Relaxed crystal structures

FeNbO4 (I41md), relaxed in r2SCAN:
{"group": "I4_1md", "cell": {"a": 6.622, "c": 6.066}, "sites": [["Fe", "4a", 0, 0, 0], ["Nb", "4a", 0, 0, 0.5119], ["O", "8b", 0, 0.3008, 0.9936], ["O", "8b", 0, 0.3029, 0.5038]]}

MnNbO4 (P21/c), relaxed in r2SCAN:
{"group": "P2_1/c", "cell": {"a": 5.911, "b": 4.78, "c": 5.576, "beta": 121.44}, "sites": [["Mn", "2a", 0, 0, 0], ["Nb", "2b", 0.5, 0, 0], ["O", "4e", 0.1547, 0.3183, 0.3185], ["O", "4e", 0.6484, 0.3062, 0.2966]]}

MnNbO4 (P-421m), relaxed in r2SCAN:
{"group": "P-42_1m", "cell": {"a": 4.735, "c": 5.965}, "sites": [["Mn", "2c", 0, 0.5, 0.1285], ["Nb", "2c", 0, 0.5, 0.6416], ["O", "4e", 0.312, 0.812, 0.1193], ["O", "4e", 0.3044, 0.8044, 0.6245]]}

RuNbO4 (Pc), relaxed in r2SCAN:
{"group": "Pc", "cell": {"a": 6.327, "b": 5.363, "c": 5.591, "beta": 105.16}, "sites": [["Ru", "2a", 0.99, -0.0344, 0], ["Nb", "2a", 0.4094, -0.2585, -0.1529], ["O", "2a", 0.3066, 0.0122, 0.581], ["O", "2a", 1.0422, 0.7538, 0.743], ["O", "2a", 0.6859, 0.1283, 0.433], ["O", "2a", 0.4172, 0.5114, 0.5898]]}

RuNbO4 (Pc), relaxed in r2SCAN:
{"group": "Pc", "cell": {"a": 5.813, "b": 4.789, "c": 5.618, "beta": 121.25}, "sites": [["Ru", "2a", 0.99, 0.2577, 0], ["Nb", "2a", 0.5115, 0.2381, -0.0394], ["O", "2a", 0.1486, 0.5538, 0.3004], ["O", "2a", 0.8436, 0.9658, 0.7058], ["O", "2a", 0.6356, 0.5266, 0.2743], ["O", "2a", 0.3478, 0.948, 0.684]]}

NbReO4 (I41md), relaxed in r2SCAN:
{"group": "I4_1md", "cell": {"a": 6.926, "c": 5.657}, "sites": [["Re", "4a", 0, 0, 0], ["Nb", "4a", 0, 0, 0.5395], ["O", "8b", 0, 0.2803, 0.0164], ["O", "8b", 0, 0.2974, 0.5156]]}

NbTcO4 (Pc), relaxed in r2SCAN:
{"group": "Pc", "cell": {"a": 5.801, "b": 4.838, "c": 5.651, "beta": 121.3}, "sites": [["Tc", "2a", 0.99, 0.261, 0], ["Nb", "2a", 0.5163, 0.2357, -0.0384], ["O", "2a", 0.1497, 0.5542, 0.295], ["O", "2a", 0.8522, 0.965, 0.7092], ["O", "2a", 0.6383, 0.5278, 0.2692], ["O", "2a", 0.3504, 0.946, 0.6843]]}

NbTcO4 (P21), relaxed in r2SCAN:
{"group": "P2_1", "cell": {"a": 5.796, "b": 4.851, "c": 5.602, "beta": 120.87}, "sites": [["Tc", "2a", 0.9785, 0.99, 0.2338], ["Nb", "2a", 0.5421, 0.0183, 0.2694], ["O", "2a", 0.1342, 0.2861, 0.5251], ["O", "2a", 0.8407, 0.6894, 0.9485], ["O", "2a", 0.6501, 0.304, 0.5534], ["O", "2a", 0.3667, 0.7098, 0.9799]]}

NbTcO4 (P-421m), relaxed in r2SCAN:
{"group": "P-42_1m", "cell": {"a": 4.848, "c": 5.756}, "sites": [["Tc", "2c", 0, 0.5, 0.1081], ["Nb", "2c", 0, 0.5, 0.6457], ["O", "4e", 0.2846, 0.7846, 0.126], ["O", "4e", 0.2971, 0.7971, 0.6245]]}

NbTcO4 (C2/m), relaxed in r2SCAN:
{"group": "C2/m", "cell": {"a": 9.665, "b": 5.774, "c": 4.855, "beta": 90.15}, "sites": [["Nb", "4i", 0.2367, 0, 0.4856], ["Tc", "4g", 0, 0.2774, 0], ["O", "4i", 0.0948, 0, 0.1901], ["O", "4i", 0.3873, 0, 0.786], ["O", "8j", 0.1453, 0.2561, 0.7047]]}
